Relaxed structures: Rh3Mg on amorphous HfO2

The learned potential PET-MAD made the oxide and the electrode by melting and quenching. DFT then relaxed the atoms toward forces of 0.1 eV/Å.

A periodic stack of oxide and electrode (Hf42Mg19O84Rh56), relaxed in r2SCAN:
201
Lattice="10.5 0 0 0 10.5 0 0 0 25.4803" pbc="T T T"
O 8.702 3.176 0.181
Hf 5.258 0.217 0.346
Hf 3.742 5.832 0.262
O 1.071 2.281 0.844
O 6.791 9.257 0.895
Hf 6.711 7.133 1.008
O 0.021 7.874 1.093
O 0.432 4.752 1.514
O 8.84 0.825 1.565
O 3.235 4.375 1.669
O 5.261 5.897 1.661
O 1.672 10.091 1.723
O 2.802 6.966 1.783
O 4.423 9.547 1.81
Hf 10.206 9.732 1.937
O 5.868 1.215 2.091
O 8.499 6.645 2.198
Hf 1.723 3.379 2.444
Hf 10.473 6.394 2.489
Hf 2.888 8.821 2.822
O 6.385 7.717 2.943
Hf 6.47 9.716 2.968
Hf 8.778 1.929 3.294
Hf 3.964 5.588 3.333
O 8.564 9.132 3.284
O 2.683 1.85 3.417
O 0.874 7.977 3.504
Hf 4.686 1.884 3.573
O 0.061 3.02 3.629
O 10.286 0.378 3.662
O 5.093 3.862 3.657
O 2.151 4.815 4.002
O 7.763 3.476 4.074
Hf 8.052 7.263 4.17
O 3.911 7.53 4.179
O 4.945 10.46 4.21
O 7.454 0.706 4.266
O 9.621 5.798 4.292
O 2.2 9.864 4.62
Hf 1.243 1.204 4.932
O 6.693 6.122 5.131
O 6.733 8.77 5.192
Hf 9.457 3.982 5.281
Hf 8.927 10.199 5.343
O 9.565 1.834 5.451
Hf 6.164 4.147 5.505
O 4.32 5.36 5.528
O 9.479 8.23 5.536
Hf 1.009 8.399 5.502
O 5.246 2.115 5.583
Hf 5.168 7.395 5.862
Hf 5.881 0.131 6.082
O 2.288 2.529 6.069
O 1.806 6.705 6.072
Hf 2.234 4.69 6.173
O 0.377 10.3 6.303
O 7.97 4.158 6.616
O 0.271 4.388 6.707
O 4.579 9.228 6.664
O 7.748 10.425 6.936
Mg 3.935 2.337 7.31
Mg 9.203 4.66 8.13
Rh 1.916 6.892 8.101
Rh 6.368 3.757 8.168
Rh 3.849 4.952 8.245
Mg 0.495 10.477 8.225
Mg 7.609 8.964 8.262
Rh 5.774 6.809 8.403
Mg 4.138 9.529 8.585
Rh 6.165 1.205 8.723
Rh 8.563 2.147 9.6
Rh 8.013 6.565 9.571
Mg 0.779 2.944 9.825
Rh 0.437 5.882 9.785
Rh 4.478 2.79 9.853
Rh 3.645 7.161 9.892
Rh 9.549 8.459 9.933
Rh 1.617 8.761 9.857
Rh 2.557 0.773 10.033
Mg 5.723 5.041 10.261
Rh 2.762 4.83 10.519
Rh 10.427 0.43 10.586
Rh 7.709 10.498 10.577
Mg 5.985 8.318 10.704
Rh 8.603 4.312 10.766
Rh 5.044 0.465 10.946
Rh 6.672 2.508 11.515
Rh 3.476 9.102 11.639
Rh 2.702 2.653 11.822
Rh 9.581 6.422 11.89
Rh 1.689 6.803 11.982
Rh 0.634 4.37 12.093
Rh 6.994 6.176 12.064
Rh 0.403 8.975 12.109
Rh 9.056 1.721 12.24
Rh 8.213 8.55 12.162
Rh 4.748 3.959 12.393
Rh 4.292 6.611 12.371
Rh 1.809 0.495 12.576
Rh 6.798 0.274 12.99
Rh 4.196 0.363 13.518
Mg 8.346 3.946 13.471
Mg 5.631 8.437 13.671
Rh 0.607 2.621 13.924
Rh 10.272 0.117 13.976
Mg 2.54 5.309 13.991
Rh 2.71 8.274 14.016
Rh 8.297 6.705 14.14
Rh 5.851 2.483 14.247
Rh 0.264 7.571 14.2
Rh 3.287 2.879 14.281
Mg 5.891 5.385 14.297
Rh 8.257 9.254 14.567
Rh 10.425 5.107 14.804
Rh 8.217 1.333 14.854
Rh 2.026 0.704 15.084
Rh 6.043 10.434 15.501
Rh 4.275 6.88 15.615
Rh 9.508 3.019 15.993
Rh 7.801 5.047 16.049
Rh 6.687 7.68 16.013
Rh 3.726 9.487 15.99
Rh 4.551 4.263 16.191
Rh 0.731 9.216 16.179
Rh 4.132 1.564 16.288
Rh 9.317 7.404 16.328
Mg 1.786 6.785 16.437
Rh 1.719 3.265 16.538
Mg 6.798 2.628 16.791
Rh 0.191 1.065 16.925
Mg 8.403 9.906 17.02
Mg 10.006 5.094 17.357
Mg 2.428 0.354 18.027
Mg 4.713 8.242 17.962
Mg 6.274 5.823 18.07
O 5.95 1.987 18.528
Hf 4.219 3.105 18.484
O 8.251 10.404 18.895
Hf 1.194 3.434 19.208
O 0.094 5.197 19.184
O 4.914 6.782 19.346
O 2.947 4.502 19.405
O 5.561 9.236 19.387
Hf 10.147 0.16 19.492
O 7.5 6.636 19.466
O 2.851 1.856 19.58
Hf 6.496 0.461 19.661
O 10.243 2.147 19.876
O 1.663 10.026 19.941
O 5.475 4.218 20.093
Hf 9.256 6.185 20.296
O 9.947 8.465 20.314
Hf 3.986 5.61 20.711
Hf 6.314 7.82 20.653
O 8.666 4.288 20.917
O 7.375 1.739 21.012
Hf 1.353 8.303 21.113
Hf 3.06 0.598 21.248
O 4.992 0.743 21.205
O 2.253 6.526 21.179
Hf 6.836 3.62 21.397
O 7.105 9.626 21.439
O 1.047 3.618 21.461
O 9.794 0.415 21.577
Hf 9.826 2.529 21.931
O 8.006 7.219 21.898
O 3.103 9.161 21.861
O 10.409 6.409 21.969
O 4.971 7.166 22.006
Hf 8.995 9.093 22.343
O 3.482 4.48 22.364
Hf 1.444 5.194 22.725
Hf 6.533 0.781 22.812
O 0.579 8.899 22.788
O 5.575 2.696 22.914
O 2.6 1.419 23.001
O 7.08 4.865 22.963
O 8.083 2.404 23.213
O 9.924 4.236 23.282
Hf 8.787 6.064 23.509
Hf 4.017 8.294 23.553
O 8.122 10.318 23.682
Hf 3.745 3.036 23.799
O 5.198 9.982 23.846
O 0.086 1.872 24.012
O 2.578 6.816 24.078
O 9.178 7.955 24.085
O 2.086 4.078 24.451
Hf 6.917 3.722 24.612
O 0.222 5.981 24.585
O 2.462 9.331 24.647
Hf 0.714 8.01 24.685
Hf 1.722 0.718 25.022
Hf 8.851 1.152 24.999
O 6.65 1.509 24.989
O 4.936 4.213 24.985
O 5.059 7.306 25.033
Hf 0.115 3.82 25.191
O 7.634 5.686 25.218
O 10.395 10.155 25.332
O 3.656 1.468 25.366

A periodic stack of oxide and electrode (Hf42Mg19O84Rh56), relaxed in r2SCAN:
201
Lattice="10.5 0 0 0 10.5 0 0 0 25.3349" pbc="T T T"
O 6.346 9.309 0.096
Hf 7.168 0.64 0.217
O 0.448 1.262 0.233
O 9.013 8.463 0.186
Hf 5.013 3.485 0.329
O 4.388 1.535 0.455
O 6.903 2.607 0.677
Hf 2.277 7.754 0.752
O 3.611 9.351 0.8
O 0.887 6.107 0.896
O 8.677 0.44 1.547
O 6.715 7.267 1.638
O 3.822 6.97 1.821
O 3.675 3.484 1.933
O 9.577 3.744 1.912
O 5.852 4.665 1.872
Hf 5.188 8.672 1.856
O 2.219 0.999 2.016
Hf 0.039 1.753 2.143
Hf 9.642 8.954 2.059
O 5.963 0.083 2.197
O 1.174 8.558 2.214
O 9.284 6.902 2.475
Hf 4.184 1.254 2.638
Hf 7.458 3.515 2.599
Hf 0.046 5.329 2.636
Hf 4.067 5.228 2.826
O 10.493 0.068 3.228
O 8.072 9.06 3.307
O 6.209 2.222 3.439
O 2.005 5.256 3.486
O 3.762 9.824 3.465
O 8.788 2.045 3.599
Hf 7.503 7.077 3.6
Hf 7.454 0.464 3.739
O 0.891 2.665 3.844
O 5.598 7.852 3.802
O 7.656 5.057 3.895
Hf 1.688 9.579 3.978
O 3.685 1.915 4.478
O 0.203 8.197 4.494
O 4.316 4.787 4.685
O 10.242 5.441 4.682
Hf 2.494 3.448 5.01
O 2.749 8.008 4.962
O 5.977 10.484 5.056
Hf 10.129 1.722 5.312
Hf 4.601 8.838 5.329
Hf 1.284 6.597 5.359
O 8.691 0.154 5.491
O 8.258 7.34 5.466
O 0.852 10.427 5.7
O 8.995 3.216 5.969
Hf 8.522 5.175 6.012
Hf 5.03 1.411 6.232
Hf 9.562 8.842 6.16
O 1.359 2.514 6.387
O 2.325 5.134 6.353
O 3.677 10.43 6.388
O 5.077 7.304 6.507
O 4.068 3.136 6.747
O 6.585 4.896 6.664
Hf 4.609 5.3 6.762
O 0.602 7.477 6.992
Mg 1.845 0.631 7.264
Rh 8.387 0.47 7.773
Mg 1.229 4.125 7.847
Rh 9.223 2.948 8.012
Rh 9.705 5.976 8.114
Mg 6.119 7.792 8.233
Rh 4.87 10.463 8.325
Mg 6.965 4.467 8.567
Mg 1.673 7.828 8.665
Rh 8.847 8.405 8.652
Mg 3.87 2.688 8.776
Rh 4.274 5.498 9.302
Rh 6.335 1.865 9.442
Rh 0.071 10.066 9.352
Rh 2.652 10.389 9.641
Rh 0.806 2.038 9.695
Rh 7.222 9.986 9.825
Rh 4.106 8.219 9.866
Rh 8.833 1.566 10.126
Rh 9.938 4.281 10.139
Rh 7.878 6.533 10.084
Rh 2.239 4.038 10.47
Rh 0.232 6.642 10.516
Rh 4.896 0.005 10.953
Rh 7.39 3.905 10.956
Rh 4.837 3.495 11.114
Mg 2.842 6.445 11.245
Rh 2.945 1.716 11.271
Mg 9.226 8.54 11.35
Rh 1.558 8.796 11.312
Rh 5.76 5.927 11.398
Rh 6.414 8.391 11.544
Rh 0.229 0.528 11.755
Rh 6.62 1.745 12.039
Rh 8.643 5.662 12.334
Mg 9.352 2.874 12.372
Rh 0.714 4.987 12.45
Rh 3.956 8.612 12.437
Rh 8.207 10.403 12.808
Mg 1.728 2.755 13.244
Rh 3.582 4.939 13.246
Rh 2.401 0.09 13.344
Rh 4.442 2.088 13.411
Mg 6.286 4.318 13.563
Rh 2.022 7.166 13.564
Rh 0.16 9.072 13.555
Rh 5.458 6.995 13.711
Rh 7.89 7.891 13.728
Mg 5.635 10.19 13.817
Rh 10.102 6.565 14.069
Rh 10.22 0.995 14.248
Rh 7.792 1.986 14.431
Rh 9.897 3.689 14.761
Rh 3.468 8.717 15.002
Rh 1.618 4.978 15.109
Rh 3.652 3.439 15.436
Rh 7.853 10.111 15.399
Rh 3.658 0.764 15.636
Rh 4.053 6.136 15.562
Rh 1.424 2.254 15.72
Rh 7.056 6.412 15.777
Rh 9.522 8.383 15.832
Rh 1.293 10.016 15.78
Rh 5.846 2.274 15.906
Rh 7.657 4.052 15.886
Rh 5.775 8.517 15.992
Mg 1.442 7.345 16.237
Rh 9.597 5.783 16.427
Mg 9.496 1.503 16.683
Rh 6.081 0.222 17.189
Mg 5.099 4.38 17.484
Mg 3.469 9.244 17.591
Mg 1.204 4.699 17.916
Hf 2.983 1.757 18.059
Mg 8.504 7.853 18.182
O 9.052 2.52 18.305
Mg 5.789 7.077 18.39
Hf 8.398 4.747 18.462
O 4.33 2.99 18.72
O 1.492 2.913 18.771
Hf 7.256 1.778 18.944
O 3.493 0.142 19.107
O 6.75 3.67 19.242
O 4.211 8.158 19.188
O 4.717 5.549 19.274
O 7.522 6.328 19.288
O 6.938 8.687 19.314
O 0.356 0.468 19.472
O 1.734 5.914 19.461
O 9.961 4.518 19.785
Hf 5.311 9.918 19.751
Hf 10.443 2.382 19.927
O 9.642 7.785 19.882
Hf 3.348 6.721 20.3
O 6.076 1.191 20.541
Hf 4.946 3.771 20.475
O 8.584 1.591 20.636
Hf 0.054 9.467 20.633
Hf 0.158 6.172 20.808
O 1.579 8.069 20.948
Hf 7.539 7.687 21.091
O 3.582 2.584 21.326
O 3.726 5.073 21.617
O 5.909 9.094 21.565
O 8.761 9.379 21.609
O 8.784 6.008 21.724
O 0.649 2.568 21.819
O 6.348 3.412 22.044
O 6.231 6.181 22.03
Hf 7.33 1.647 22.217
O 3.796 7.607 22.188
O 1.165 5.266 22.313
O 0.567 10.084 22.523
Hf 2.433 3.466 22.584
Hf 7.663 4.832 22.912
Hf 2.069 8.512 22.97
O 8.633 3.029 23.086
O 0.09 7.541 23.094
Hf 4.584 5.963 23.308
O 7.584 8.182 23.353
Hf 5.358 9.267 23.471
O 3.473 9.917 23.541
O 6.211 0.662 23.613
Hf 9.421 9.16 23.59
Hf 10.448 2.04 23.709
O 2.134 1.847 23.799
O 8.753 0.626 23.997
O 3.796 4.193 24.151
Hf 0.37 5.778 24.241
O 2.414 6.835 24.237
O 0.475 3.825 24.344
O 6.259 5.131 24.45
O 8.791 5.786 24.468
O 5.227 7.458 24.486
O 1.337 9.224 24.886
Hf 7.278 7.126 25.077
Hf 2.483 0.509 25.265

A periodic stack of oxide and electrode (Hf42Mg19O84Rh56), relaxed in r2SCAN:
201
Lattice="10.5 0 0 0 10.5 0 0 0 25.1028" pbc="T T T"
Hf 2.688 10.432 0.002
O 0.842 0.858 0.226
O 6.07 1.096 0.233
Hf 0.988 4.808 0.317
Hf 6.256 9.674 0.629
O 10.067 6.779 0.942
O 7.993 2.717 1.085
O 7.43 5.785 1.253
O 2.054 6.393 1.284
O 4.647 6.408 1.251
O 10.144 4.006 1.447
O 2.901 8.804 1.403
Hf 9.8 1.046 1.545
O 2.63 3.89 1.524
O 7.589 8.274 1.503
O 4.977 3.141 1.553
O 3.409 0.74 1.676
Hf 0.898 8.143 1.674
O 9.999 9.583 1.904
O 7.615 0.258 1.958
Hf 6.343 1.876 2.257
Hf 8.409 4.431 2.335
O 5.344 9.039 2.268
O 0.874 1.733 2.632
Hf 6.163 7 2.571
Hf 3.112 2.315 2.926
Hf 3.299 5.566 2.87
Hf 3.584 9.653 3.191
Hf 8.277 9.449 3.409
O 7.561 2.93 3.549
O 4.946 1.238 3.587
O 1.788 8.55 3.565
O 6.864 5.416 3.733
O 9.466 5.314 3.831
O 9.403 0.706 3.86
O 4.493 6.847 3.866
O 4.089 3.948 3.982
O 1.739 5.641 4.044
O 7.19 7.927 4.105
O 2.618 0.642 4.157
O 9.669 8.16 4.269
Hf 0.738 1.214 4.615
O 1.843 3.029 4.606
O 7.125 0.16 4.69
O 4.474 9.278 5.023
Hf 0.4 4.574 5.095
Hf 8.482 6.667 5.215
Hf 8.132 1.864 5.253
Hf 0.913 8.169 5.378
O 10.037 2.639 5.545
Hf 6.3 4.601 5.472
Hf 5.282 0.548 5.723
O 6.2 2.565 5.774
O 0.656 10.105 5.908
Hf 3.308 3.636 5.967
O 8.256 4.593 6.005
O 10.445 6.395 6.062
Hf 4.617 7.535 6.116
O 4.485 5.288 6.184
O 6.602 6.588 6.208
O 2.599 7.445 6.213
O 3.76 1.791 6.496
O 1.625 4.406 6.822
Rh 7.043 1.546 7.573
Mg 1.889 6.333 7.7
Mg 10.268 9.995 7.67
Mg 8.768 3.993 7.831
Rh 9.736 7.403 7.997
Mg 7.032 7.05 8.137
Rh 5.71 9.691 8.076
Rh 4.421 4.98 8.279
Mg 4.242 1.672 8.463
Mg 1.903 3.678 8.793
Rh 4.471 7.617 8.945
Rh 8.029 9.816 8.895
Rh 6.452 3.645 9.076
Rh 8.297 1.804 9.701
Rh 0.41 5.926 9.929
Rh 10.17 3.293 9.974
Rh 8.364 5.534 9.972
Mg 1.636 8.64 9.986
Rh 4.121 9.969 10.048
Rh 10.383 0.443 10.086
Rh 2.922 5.846 10.238
Rh 2.204 1.306 10.441
Rh 9.38 8.136 10.43
Rh 5.947 1.331 10.55
Rh 4.163 3.495 10.452
Rh 5.695 5.689 10.577
Mg 6.609 8.238 10.776
Rh 7.299 3.636 11.483
Rh 3.867 7.798 11.528
Rh 8.104 10.277 11.536
Rh 1.758 3.715 11.565
Rh 9.757 4.672 12.048
Mg 9.602 1.994 12.262
Rh 0.152 9.727 12.251
Rh 2.725 9.949 12.347
Rh 5.332 10.003 12.344
Mg 4.129 1.823 12.433
Rh 7.562 6.104 12.453
Mg 0.554 6.982 12.464
Rh 2.967 5.651 12.778
Rh 6.952 1.596 13.023
Rh 5.438 4.602 13.05
Rh 1.535 1.573 13.078
Rh 8.74 8.236 13.199
Mg 5.456 7.532 13.456
Rh 2.681 7.877 13.915
Rh 0.673 3.88 13.953
Rh 9.078 0.136 14.101
Rh 3.307 3.536 14.184
Mg 8.14 3.742 14.159
Rh 9.474 5.961 14.504
Mg 6.702 9.916 14.604
Rh 1.262 10.056 14.736
Rh 5.098 1.584 14.905
Rh 6.881 6.048 14.938
Rh 4.013 9.808 14.927
Rh 1.531 5.888 15.095
Rh 4.156 5.972 15.145
Rh 10.494 1.861 15.272
Rh 0.171 8.015 15.322
Rh 2.66 1.442 15.422
Rh 5.757 3.839 15.571
Rh 7.749 1.691 15.7
Rh 8.102 8.081 15.79
Rh 5.485 8.088 16.146
Rh 10.231 4.156 16.275
Rh 9.689 10.163 16.522
Mg 2.746 8.023 16.674
Mg 2.999 4.098 16.759
Rh 7.805 4.202 16.978
Rh 5.562 5.742 17.317
Rh 7.105 9.876 17.305
Mg 5.836 1.841 17.486
Mg 9.416 6.631 17.616
Mg 9.14 1.963 17.965
O 0.761 6.489 18.474
O 2.662 3.966 18.713
O 2.951 8.311 18.707
O 0.28 10.12 18.673
O 9.096 4.927 18.807
O 6.474 6.685 18.995
O 0.197 2.577 19.095
O 5.863 2.849 19.188
Hf 0.702 4.564 19.178
O 9.11 8.009 19.18
O 5.795 0.08 19.438
Hf 4.255 6.65 19.395
Hf 0.731 8.283 19.387
Hf 7.228 8.533 19.391
Hf 7.156 4.745 19.474
Hf 3.82 9.921 19.875
O 8.658 1.131 19.995
O 3.166 1.355 19.98
Hf 4.076 3.399 20.067
Hf 0.189 0.926 20.205
O 2.723 5.975 20.466
O 4.957 8.181 20.5
O 5.235 5.089 20.644
Hf 6.762 1.597 20.694
O 1.794 9.54 20.757
O 7.832 6.001 21.142
O 7.316 3.527 21.23
O 0.362 4.875 21.182
O 0.275 7.538 21.269
O 7.216 9.045 21.496
O 5.001 2.177 21.551
O 1.141 1.942 21.744
O 3.09 3.653 21.888
O 4.244 10.159 21.863
O 10.122 10.419 22.137
Hf 3.17 1.483 22.166
Hf 9.568 6.151 22.156
Hf 2.15 5.39 22.291
Hf 6.458 5.116 22.451
Hf 5.425 8.611 22.503
O 7.183 0.97 22.64
Hf 1.105 8.78 22.683
O 2.68 7.428 22.89
O 5.343 6.703 23.043
Hf 8.423 9.851 22.957
O 2.021 0.05 23.187
O 9.516 8.077 23.423
Hf 0.23 1.792 23.541
O 9.172 2.985 23.486
O 0.515 5.747 23.613
O 8.076 5.746 23.642
O 5.912 3.733 23.943
O 7.043 8.719 24.106
O 3.639 1.693 24.201
Hf 7.467 2.296 24.208
O 1.423 3.261 24.215
O 3.169 5.248 24.249
O 4.481 9.079 24.488
O 8.898 0.619 24.593
O 1.427 8.616 24.778
Hf 4.041 3.488 24.922
Hf 3.391 7.251 24.918
Hf 8.406 7.126 25.074

A periodic stack of oxide and electrode (Hf42Mg19O84Rh56), relaxed in r2SCAN:
201
Lattice="10.5 0 0 0 10.5 0 0 0 25.3833" pbc="T T T"
O 5.057 0.589 0.159
O 9.769 0.552 0.178
Hf 6.004 4.643 0.177
O 9.223 8.665 0.238
Hf 3.451 2.003 0.25
Hf 3.744 7.199 0.449
O 1.47 1.703 0.48
Hf 7.694 7.398 0.717
O 9.542 6.191 1.086
O 8.906 3.084 1.215
O 5.725 7.99 1.196
O 7.452 0.113 1.272
O 1.941 6.443 1.331
O 3.402 8.939 1.442
O 4.484 5.669 1.596
O 0.94 9.693 1.783
Hf 5.373 9.928 1.804
O 7.161 5.606 1.861
O 5.806 3.322 1.963
O 3.071 3.377 2.009
Hf 9.424 9.782 2.081
O 3.655 0.869 2.188
Hf 7.469 2.071 2.364
Hf 9.111 4.781 2.486
O 8.076 8.313 2.56
Hf 2.291 5.136 2.801
O 0.447 3.963 2.958
Hf 2.507 9.965 3.11
O 9.027 0.922 3.259
O 5.968 1.048 3.278
Hf 5.649 5.32 3.253
Hf 4.233 2.454 3.455
O 7.956 3.528 3.649
O 4.8 9.311 3.732
O 1.387 0.941 3.929
O 3.77 5.987 4.028
O 9.032 5.948 4.102
O 9.98 9.082 4.085
Hf 0.863 2.708 4.528
O 2.696 3.634 4.495
O 1.193 6.009 4.484
O 6.222 6.868 4.484
Hf 8.083 7.736 4.458
O 5.451 3.792 4.564
O 2.476 8.649 4.719
O 3.934 1.117 4.947
Hf 9.125 0.335 5.221
Hf 4.407 7.799 5.17
O 7.518 9.513 5.171
Hf 5.752 0.156 5.295
O 7.378 1.447 5.554
Hf 0.689 8.347 5.664
O 9.923 2.081 5.784
Hf 6.906 3.321 6.023
Hf 2.565 5.259 5.963
Hf 9.989 5.628 5.966
O 9.312 7.545 6.067
O 0.776 4.058 6.275
O 5.058 9.134 6.431
O 8.222 4.772 6.476
O 0.139 10.037 6.466
O 3.957 6.518 6.672
Mg 3.436 1.427 6.829
O 1.139 6.718 6.86
Mg 10.125 2.939 7.667
Rh 2.406 3.495 7.839
Rh 5.335 2.912 7.875
Rh 5.396 0.139 8.025
Mg 0.707 0.172 8.22
Mg 7.906 5.362 8.387
Mg 4.405 5.524 8.37
Rh 10.46 6.4 8.806
Rh 7.712 2.419 8.926
Rh 3.168 0.495 9.35
Mg 7.382 9.387 9.428
Rh 9.925 8.784 9.651
Rh 1.135 2.285 9.884
Rh 3.611 3.192 9.983
Rh 9.559 4.069 9.999
Rh 6.186 4.264 10
Rh 1.626 4.954 10.048
Mg 2.676 7.99 10.041
Rh 9.308 0.887 10.084
Rh 5.557 1.501 10.104
Rh 6.117 6.841 10.253
Rh 5.006 9.544 10.64
Rh 8.683 6.656 10.67
Rh 1.156 10.251 10.758
Rh 4.073 5.424 11.09
Rh 7.744 2.926 11.537
Rh 0.328 7.769 11.726
Rh 7.166 0.44 11.81
Mg 3.261 1.298 11.917
Rh 10.305 2.402 12.087
Rh 0.003 5.228 12.086
Rh 7.19 8.369 12.051
Rh 5.1 3.265 12.255
Rh 2.286 3.754 12.277
Rh 4.701 7.538 12.273
Mg 9.414 9.84 12.424
Rh 2.703 9.157 12.533
Mg 6.808 5.352 12.601
Rh 2.308 6.542 12.626
Rh 1.086 0.46 13.277
Rh 8.92 6.859 13.389
Mg 5.198 10.156 13.424
Rh 8.961 3.989 13.716
Rh 6.808 2.069 13.754
Mg 3.91 4.998 14.048
Rh 1.141 4.847 14.309
Rh 6.226 7.568 14.3
Rh 9.425 1.527 14.366
Rh 7.617 10.015 14.41
Rh 4.189 2.153 14.455
Mg 0.748 8.34 14.483
Rh 3.646 7.881 14.637
Rh 1.756 2.414 14.715
Rh 3.028 10.341 14.966
Rh 7.464 5.582 15.44
Rh 5.58 3.852 15.707
Rh 9.92 6.116 15.717
Rh 8.279 8.059 15.82
Rh 7.886 2.987 15.943
Rh 6.035 1.161 15.991
Rh 10.257 3.528 16.005
Rh 2.173 6.426 16.028
Rh 0.782 0.365 16.094
Rh 5.407 9.251 16.057
Rh 4.909 6.335 16.221
Mg 8.622 0.193 16.744
Rh 0.163 8.08 17.084
Mg 3.33 4.208 17.179
Mg 3.658 1.083 17.298
Mg 2.988 8.54 17.48
Rh 1.33 2.476 17.619
Rh 0.812 5.103 17.692
Mg 6.6 7.85 18.045
Mg 6.335 4.446 18.165
O 9.086 1.079 18.422
O 1.319 8.876 18.756
Hf 0.435 0.218 18.854
O 8.26 4.453 18.887
O 4.252 4.255 19.162
O 4.267 0.811 19.27
O 3.986 8.2 19.34
O 6.431 2.74 19.393
O 6.225 6.195 19.397
Hf 8.417 2.553 19.504
O 2.106 5.831 19.566
O 6.61 9.265 19.575
Hf 0.49 7.18 19.691
Hf 4.169 6.223 19.753
O 8.919 7.526 19.819
Hf 1.307 3.87 20.068
Hf 4.676 2.57 20.283
O 9.533 10.015 20.333
Hf 8.097 5.75 20.384
Hf 4.788 9.718 20.361
O 10.16 2.812 20.744
O 10.18 5.419 20.667
O 1.191 0.666 20.776
O 2.761 2.713 20.941
Hf 7.961 8.933 21.015
O 7.94 1.58 21.284
O 1.164 7.794 21.432
Hf 9.89 0.898 21.812
O 4.051 6.458 21.784
O 7.392 7.07 21.834
O 4.681 1.029 21.898
O 8.085 4.357 21.895
O 3.307 9.526 21.975
O 5.222 3.633 22.1
O 5.945 9.124 22.055
O 1.597 4.564 22.158
Hf 2.52 1.056 22.252
Hf 10.126 4.563 22.636
Hf 7.021 2.789 22.732
Hf 2.566 7.74 22.716
O 8.822 9.847 22.747
Hf 3.469 4.434 23.199
O 0.746 0.564 23.316
Hf 6.034 7.212 23.283
O 9.445 2.535 23.375
O 9.953 6.355 23.396
O 2.688 2.599 23.621
Hf 5.017 10.231 23.592
O 6.757 0.913 23.655
O 4.305 8.269 24.062
O 4.893 5.791 24.219
O 2.483 6.114 24.153
O 3.051 0.23 24.288
O 1.434 8.32 24.431
O 6.827 8.745 24.453
O 7.108 3.418 24.572
O 7.215 6.171 24.626
Hf 8.125 10.246 24.559
O 0.404 4.397 24.744
O 4.36 3.609 24.95
Hf 0.49 6.466 25.046
Hf 1.229 10.202 25.113
Hf 10.268 2.588 25.223
